Relaxed structures: P-3m1 TiTe2(0001) on I4/mcm TiSb2(101)

7 cells of TiTe2(0001) on 3 of TiSb2(101), with [1-100] along [010]; the film is strained by +1.9% and +0.1% in the plane and −0.9% along its normal. The learned potential PET-MAD placed the film on the substrate, for up to three pairs of terminations. DFT then relaxed up to 6 Å on each side of the interface, with the rest of the substrate held and the rest of the film rigid, and the same atoms of each slab alone.

The interface (36 Sb, 28 Te and 32 Ti atoms), relaxed in r2SCAN+rVV10:
96
Lattice="-4.0263 5.327 0 -8.5586 -10.654 0 0 0 38.4" pbc="T T F"
Sb -8.497 -5.022 7.197
Sb -6.986 0.305 7.197
Sb -1.449 0.305 7.197
Ti -11.342 -4.506 7.692
Ti -5.805 -4.506 7.692
Ti -4.295 0.821 7.692
Sb -5.949 -7.282 7.843
Sb -4.438 -1.955 7.843
Sb -2.927 3.372 7.843
Sb -8.839 -7.872 9.148
Sb -7.329 -2.545 9.148
Sb -5.818 2.782 9.148
Ti -7.278 -5.479 9.805
Ti -5.767 -0.152 9.805
Ti -0.23 -0.152 9.805
Sb -10.049 -4.726 10.202
Sb -4.512 -4.726 10.202
Sb -3.001 0.601 10.202
Sb -6.031 -7.48 11.5
Sb -4.521 -2.153 11.5
Sb -3.01 3.174 11.5
Ti -8.805 -6.669 11.918
Ti -7.294 -1.342 11.918
Ti -1.757 -1.342 11.918
Sb -8.773 -9.545 12.362
Sb -7.263 -4.218 12.362
Sb -5.752 1.109 12.362
Sb -10.353 -4.912 13.69
Sb -4.816 -4.912 13.69
Sb -3.306 0.415 13.69
Ti -10.292 -7.78 14.115
Ti -3.26 -2.452 14.124
Ti -8.785 -2.448 14.142
Sb -7.508 -6.968 14.529
Sb -6.022 -1.654 14.546
Sb -4.507 3.661 14.509
Sb -9.045 -9.764 15.851
Sb -7.538 -4.428 15.913
Sb -6.052 0.897 15.88
Ti -10.302 -3.645 16.231
Ti -4.774 -3.646 16.243
Ti -3.29 1.683 16.182
Sb -10.254 -6.622 16.889
Sb -3.249 -1.256 16.897
Sb -8.741 -1.271 16.96
Sb -4.674 3.458 18.033
Sb -7.598 -7.254 18.109
Sb -6.099 -1.894 18.166
Ti -11.778 -4.748 18.461
Ti -6.194 -4.676 18.517
Ti -4.619 0.715 18.476
Sb -1.868 1.435 18.579
Sb -9.023 -4.22 18.762
Sb -3.406 -4.093 18.772
Te -0.149 -0.132 21.292
Te -3.938 1.292 21.297
Te -9.33 -6.999 21.376
Te -6.302 -4.73 21.384
Te -3.358 -2.477 21.424
Te -9.792 -3.165 21.512
Te -6.876 -0.961 21.503
Ti -2.436 -0.397 22.979
Ti -2.949 3.381 23.024
Ti -8.023 -8.754 23.079
Ti -8.523 -5.016 23.132
Ti -6.065 1.078 23.141
Ti -5.513 -2.679 23.159
Ti -8.992 -1.149 23.208
Te -10.735 -5.247 24.729
Te -4.604 -0.635 24.73
Te -1.668 1.605 24.686
Te -5.151 3.174 24.663
Te -7.195 -6.766 24.789
Te -4.172 -4.432 24.837
Te -7.691 -2.973 24.81
Te -9.372 -6.981 27.963
Te -6.351 -4.698 27.963
Te -9.874 -3.176 27.963
Te -3.331 -2.415 27.963
Te -6.854 -0.893 27.963
Te -0.31 -0.132 27.963
Te -3.833 1.39 27.963
Ti -8.034 -8.76 29.653
Ti -8.537 -4.955 29.653
Ti -5.516 -2.672 29.653
Ti -9.04 -1.15 29.653
Ti -2.496 -0.389 29.653
Ti -6.019 1.133 29.653
Ti -2.999 3.416 29.653
Te -7.201 -6.713 31.346
Te -10.724 -5.191 31.346
Te -4.18 -4.431 31.346
Te -7.704 -2.908 31.346
Te -4.683 -0.625 31.346
Te -1.663 1.657 31.346
Te -5.186 3.179 31.346

The strained slab of P-3m1 TiTe2(0001) alone (28 Te and 14 Ti atoms), relaxed in r2SCAN+rVV10:
42
Lattice="-4.0263 5.327 0 -8.5586 -10.654 0 0 0 23.04" pbc="T T F"
Te -9.369 -7.005 6.538
Te -6.348 -4.722 6.538
Te -9.871 -3.2 6.539
Te -3.328 -2.439 6.538
Te -6.851 -0.916 6.538
Te -0.307 -0.156 6.538
Te -3.831 1.366 6.538
Ti -8.03 -8.769 8.23
Ti -8.532 -4.965 8.23
Ti -5.512 -2.68 8.23
Ti -9.036 -1.16 8.231
Ti -2.492 -0.397 8.229
Ti -6.016 1.124 8.23
Ti -2.995 3.407 8.231
Te -7.198 -6.736 9.902
Te -10.722 -5.213 9.902
Te -4.179 -4.452 9.902
Te -7.702 -2.93 9.902
Te -4.681 -0.647 9.902
Te -1.66 1.635 9.902
Te -5.184 3.158 9.902
Te -9.387 -6.975 13.087
Te -6.366 -4.692 13.087
Te -9.89 -3.17 13.087
Te -3.346 -2.409 13.087
Te -6.869 -0.887 13.087
Te -0.325 -0.126 13.087
Te -3.849 1.396 13.087
Ti -8.049 -8.754 14.777
Ti -8.552 -4.949 14.777
Ti -5.531 -2.666 14.777
Ti -9.055 -1.144 14.777
Ti -2.511 -0.383 14.777
Ti -6.034 1.139 14.777
Ti -3.014 3.422 14.777
Te -7.216 -6.707 16.471
Te -10.74 -5.185 16.471
Te -4.196 -4.424 16.471
Te -7.719 -2.902 16.471
Te -4.699 -0.619 16.471
Te -1.678 1.664 16.471
Te -5.201 3.186 16.471
